Relaxed surfaces of BaSn3Mn3Co8As2 (P4/mmm)

Miller indices refer to the conventional cell with roughly a = 4.2 Å, c = 14.8 Å. A slab's termination, or an adsorbate's site, needn't be the most stable one. Unless it was free, the lattice is the bulk crystal's, which may come from another functional.

A (001) slab (8 As, 4 Ba, 32 Co, 12 Mn and 12 Sn atoms), relaxed in r2SCAN:
68
Lattice="5.9089 0 0 0 5.9089 0 0 0 45.7435" pbc="T T F"
Ba 2.954 0 8.383
As 0 0 9.729
As 2.954 2.954 9.729
Co 1.427 1.527 10.86
Co 4.482 1.527 10.86
Co 1.427 4.382 10.86
Co 4.482 4.382 10.86
Sn 2.954 0 12.328
Mn 0 0 12.409
Sn 0 2.954 12.435
Mn 2.954 2.954 12.409
Co 1.492 1.462 13.883
Co 4.416 1.462 13.883
Co 1.492 4.447 13.883
Co 4.416 4.447 13.883
Sn 0 0 15.388
Mn 2.954 0 15.395
Mn 0 2.954 15.394
Sn 2.954 2.954 15.388
Co 1.477 1.477 16.895
Co 4.432 1.477 16.895
Co 1.477 4.432 16.895
Co 4.432 4.432 16.895
Mn 0 0 18.356
Sn 2.954 0 18.407
Sn 0 2.954 18.408
Mn 2.954 2.954 18.356
Co 1.477 1.477 19.907
Co 4.432 1.477 19.907
Co 1.477 4.432 19.907
Co 4.432 4.432 19.907
As 0 0 21.006
As 2.954 2.954 21.006
Ba 2.954 0 22.874
Ba 0 2.954 22.872
As 0 0 24.738
As 2.954 2.954 24.738
Co 1.477 1.477 25.836
Co 4.432 1.477 25.836
Co 1.477 4.432 25.836
Co 4.432 4.432 25.836
Sn 2.954 0 27.336
Sn 0 2.954 27.336
Mn 0 0 27.387
Mn 2.954 2.954 27.387
Co 1.477 1.477 28.849
Co 4.432 1.477 28.849
Co 1.477 4.432 28.849
Co 4.432 4.432 28.849
Mn 2.954 0 30.349
Mn 0 2.954 30.349
Sn 0 0 30.356
Sn 2.954 2.954 30.356
Co 1.462 1.493 31.86
Co 4.447 1.493 31.86
Co 1.462 4.416 31.86
Co 4.447 4.416 31.86
Mn 0 0 33.334
Sn 2.954 0 33.308
Mn 2.954 2.954 33.334
Sn 0 2.954 33.416
Co 1.527 1.427 34.883
Co 4.382 1.427 34.883
Co 1.527 4.482 34.883
Co 4.382 4.482 34.883
As 0 0 36.014
As 2.954 2.954 36.014
Ba 0 2.954 37.361

A (001) slab with As2BaCo6Mn3Sn3 beyond the crystal's formula (12 As, 6 Ba, 46 Co, 18 Mn and 18 Sn atoms, net moment 36.3 μB), relaxed in r2SCAN:
100
Lattice="5.9089 0 0 0 5.9089 0 0 0 60.7153" pbc="T T F"
Ba 3.021 0.067 8.456
As 0.035 0.021 9.792
As 2.976 2.989 9.792
Co 1.459 1.538 10.858
Co 1.425 4.379 10.881
Co 4.492 4.413 10.858
Sn 3.005 0.051 12.321
Mn 0.001 0.001 12.415
Sn 5.842 2.888 12.385
Mn 2.956 2.956 12.415
Co 1.484 4.438 13.849
Co 1.484 1.471 13.869
Co 4.42 1.465 13.926
Co 4.425 4.438 13.869
Mn 0.003 2.958 15.392
Sn 2.946 2.962 15.386
Sn 0.007 5.9 15.386
Mn 2.95 5.905 15.391
Co 1.477 1.476 16.895
Co 4.43 1.476 16.89
Co 1.476 4.431 16.9
Co 4.43 4.431 16.895
Sn 2.955 0.001 18.408
Mn 5.908 0 18.356
Mn 2.954 2.953 18.356
Sn 5.906 2.952 18.406
Co 1.476 1.478 19.906
Co 4.432 1.477 19.908
Co 1.475 4.43 19.906
Co 4.432 4.43 19.906
As 2.953 2.954 21.008
As 0 5.908 21.008
Ba 2.954 -0.001 22.872
Ba 0 2.954 22.875
As 0 0 24.74
As 2.954 2.954 24.74
Co 1.477 1.477 25.84
Co 4.432 1.477 25.84
Co 1.477 4.432 25.84
Co 4.432 4.432 25.84
Sn 2.954 0 27.341
Sn 0 2.954 27.341
Mn 0 0 27.391
Mn 2.954 2.954 27.391
Co 1.477 1.477 28.852
Co 4.432 1.477 28.852
Co 1.477 4.432 28.852
Co 4.432 4.432 28.852
Sn 0 0 30.358
Mn 2.954 0 30.358
Mn 0 2.954 30.358
Sn 2.954 2.954 30.358
Co 1.477 1.477 31.863
Co 4.432 1.477 31.863
Co 1.477 4.432 31.863
Co 4.432 4.432 31.863
Mn 0 0 33.325
Mn 2.955 2.955 33.325
Sn 2.955 0 33.374
Sn 0 2.955 33.374
Co 1.477 1.477 34.875
Co 4.432 1.477 34.875
Co 1.477 4.432 34.875
Co 4.432 4.432 34.875
As 0 0 35.976
As 2.955 2.955 35.976
Ba 2.955 0.001 37.844
Ba 0 2.955 37.841
As 0 0.001 39.707
As 2.956 2.955 39.707
Co 1.477 1.479 40.809
Co 4.434 1.479 40.809
Co 1.477 4.432 40.807
Co 4.433 4.431 40.809
Sn 0.003 2.957 42.31
Sn 2.954 5.908 42.307
Mn 0.001 0 42.359
Mn 2.955 2.956 42.359
Co 1.478 1.478 43.82
Co 4.433 1.478 43.816
Co 1.479 4.433 43.826
Co 4.432 4.433 43.82
Mn 2.959 0.004 45.325
Sn 5.902 0.009 45.329
Sn 2.963 2.947 45.329
Mn 5.906 2.951 45.324
Co 1.484 1.471 46.846
Co 1.489 4.444 46.79
Co 4.425 4.438 46.846
Co 4.425 1.471 46.867
Sn 0.067 3.021 48.33
Mn 2.953 2.953 48.3
Mn 5.908 5.908 48.3
Sn 2.904 5.858 48.394
Co 4.484 1.529 49.834
Co 1.417 1.496 49.857
Co 4.45 4.371 49.857
As 2.933 2.92 50.923
As 5.874 5.888 50.923
Ba 2.888 5.842 52.259
